Relaxed structures: I41md NbP(001) on P4/nmm BiOCl(001)

5 cells of NbP(001) on 4 of BiOCl(001), with [120] along [100]; the film is strained by +4.4% and +4.4% in the plane and −3.6% along its normal. The learned potential PET-MAD placed the film on the substrate, for up to three pairs of terminations. DFT then relaxed up to 6 Å on each side of the interface, with the rest of the substrate held and the rest of the film rigid, and the same atoms of each slab alone.

The interface (24 Bi, 24 Cl, 25 Nb, 24 O and 25 P atoms), relaxed in r2SCAN+rVV10:
122
Lattice="7.7858 0 0 0 7.7858 0 0 0 48" pbc="T T F"
Cl 1.946 0.005 7.016
Cl 5.839 0.005 7.016
Cl 1.946 3.897 7.016
Cl 5.839 3.897 7.016
Bi 3.888 1.946 8.392
Bi 7.781 1.946 8.392
Bi 3.888 5.839 8.392
Bi 7.781 5.839 8.392
O 3.892 0.004 9.646
O 7.785 0.004 9.646
O 1.945 1.949 9.644
O 5.838 1.949 9.644
O 3.892 3.897 9.646
O 7.785 3.897 9.646
O 1.945 5.842 9.644
O 5.838 5.842 9.644
Bi 1.944 0.005 10.894
Bi 5.837 0.005 10.894
Bi 1.944 3.898 10.894
Bi 5.837 3.898 10.894
Cl 0 1.946 12.234
Cl 3.893 1.946 12.234
Cl 0 5.839 12.234
Cl 3.893 5.839 12.234
Cl 1.946 0 14.409
Cl 5.839 0 14.409
Cl 1.946 3.893 14.409
Cl 5.839 3.893 14.409
Bi 0 1.946 15.739
Bi 3.893 1.946 15.739
Bi 0 5.839 15.739
Bi 3.893 5.839 15.739
O 0 0 16.997
O 3.893 0 16.997
O 1.946 1.946 16.997
O 5.839 1.946 16.997
O 0 3.893 16.997
O 3.893 3.893 16.997
O 1.946 5.839 16.997
O 5.839 5.839 16.997
Bi 1.946 0 18.255
Bi 5.839 0 18.255
Bi 1.946 3.893 18.255
Bi 5.839 3.893 18.255
Cl 0 1.946 19.586
Cl 3.893 1.946 19.586
Cl 0 5.839 19.586
Cl 3.893 5.839 19.586
Cl 1.946 0 21.761
Cl 5.839 0 21.761
Cl 1.946 3.893 21.761
Cl 5.839 3.893 21.761
Bi 7.782 1.938 23.102
Bi 3.897 1.955 23.102
Bi 3.915 5.834 23.081
Bi 7.765 5.846 23.081
O 3.892 0.025 24.345
O 1.946 1.947 24.341
O 0 3.869 24.345
O 1.947 5.839 24.302
O 0.015 0.001 24.365
O 5.84 1.947 24.443
O 3.878 3.893 24.365
O 5.84 5.839 24.357
Bi 1.948 3.912 25.539
Bi 1.946 7.768 25.539
Bi 5.877 3.898 25.633
Bi 5.802 7.783 25.635
Cl 3.802 5.81 26.874
Cl 0.09 5.872 26.876
Cl 0.162 1.556 27.195
Cl 3.736 2.341 27.197
Nb 1.95 1.948 29.226
Nb 0.273 4.976 29.241
Nb 3.629 6.703 29.239
Nb 6.553 0.44 29.269
Nb 5.133 3.454 29.273
P 2.7 4.321 29.948
P 1.201 7.359 29.947
P 5.843 5.84 30.039
P 4.279 1.171 30.064
P 7.408 2.723 30.064
Nb 2.709 0.398 31.895
Nb 5.844 1.947 31.932
Nb 1.193 3.496 31.896
Nb 4.288 5.069 31.888
Nb 7.399 6.611 31.887
P 0.389 1.16 32.802
P 3.512 2.734 32.802
P 6.633 4.284 32.801
P 1.951 5.84 32.793
P 5.054 7.396 32.801
Nb 4.286 1.169 34.67
Nb 7.401 2.726 34.67
Nb 2.729 4.283 34.67
Nb 5.844 5.84 34.67
Nb 1.172 7.397 34.67
P 6.623 0.389 35.55
P 1.952 1.946 35.55
P 5.066 3.504 35.55
P 0.395 5.061 35.55
P 3.509 6.618 35.55
Nb 0.398 1.165 37.402
Nb 3.512 2.723 37.402
Nb 6.627 4.28 37.402
Nb 1.955 5.837 37.402
Nb 5.07 7.394 37.402
P 2.734 0.386 38.309
P 5.849 1.943 38.309
P 1.177 3.5 38.309
P 4.292 5.057 38.309
P 7.406 6.615 38.309
Nb 6.632 0.388 40.219
Nb 1.961 1.945 40.219
Nb 5.075 3.502 40.219
Nb 0.404 5.059 40.219
Nb 3.518 6.617 40.219
P 4.295 1.162 41.005
P 7.41 2.72 41.005
P 2.738 4.277 41.005
P 5.852 5.834 41.005
P 1.181 7.391 41.005

The strained slab of I41md NbP(001) alone (25 Nb and 25 P atoms), relaxed in r2SCAN+rVV10:
50
Lattice="7.7858 0 0 0 7.7858 0 0 0 25.6" pbc="T T F"
Nb 6.628 0.399 7.031
Nb 1.957 1.956 7.031
Nb 5.071 3.513 7.031
Nb 0.399 5.07 7.031
Nb 3.514 6.627 7.031
P 4.292 1.177 7.417
P 7.407 2.734 7.417
P 2.735 4.291 7.417
P 5.849 5.849 7.417
P 1.178 7.406 7.417
Nb 2.737 0.392 9.397
Nb 5.852 1.949 9.397
Nb 1.18 3.506 9.397
Nb 4.295 5.063 9.397
Nb 7.409 6.62 9.397
P 0.401 1.171 10.332
P 3.515 2.729 10.332
P 6.63 4.286 10.332
P 1.958 5.843 10.332
P 5.073 7.4 10.332
Nb 4.296 1.172 12.198
Nb 7.411 2.729 12.198
Nb 2.739 4.286 12.198
Nb 5.853 5.843 12.198
Nb 1.182 7.401 12.198
P 6.633 0.393 13.078
P 1.962 1.95 13.078
P 5.076 3.507 13.078
P 0.405 5.064 13.078
P 3.519 6.621 13.078
Nb 0.408 1.169 14.93
Nb 3.522 2.726 14.93
Nb 6.637 4.283 14.93
Nb 1.965 5.84 14.93
Nb 5.079 7.397 14.93
P 2.744 0.389 15.837
P 5.858 1.946 15.837
P 1.187 3.504 15.837
P 4.301 5.061 15.837
P 7.416 6.618 15.837
Nb 6.642 0.391 17.747
Nb 1.97 1.949 17.747
Nb 5.085 3.506 17.747
Nb 0.413 5.063 17.747
Nb 3.528 6.62 17.747
P 4.305 1.166 18.533
P 7.419 2.723 18.533
P 2.748 4.28 18.533
P 5.862 5.837 18.533
P 1.191 7.394 18.533
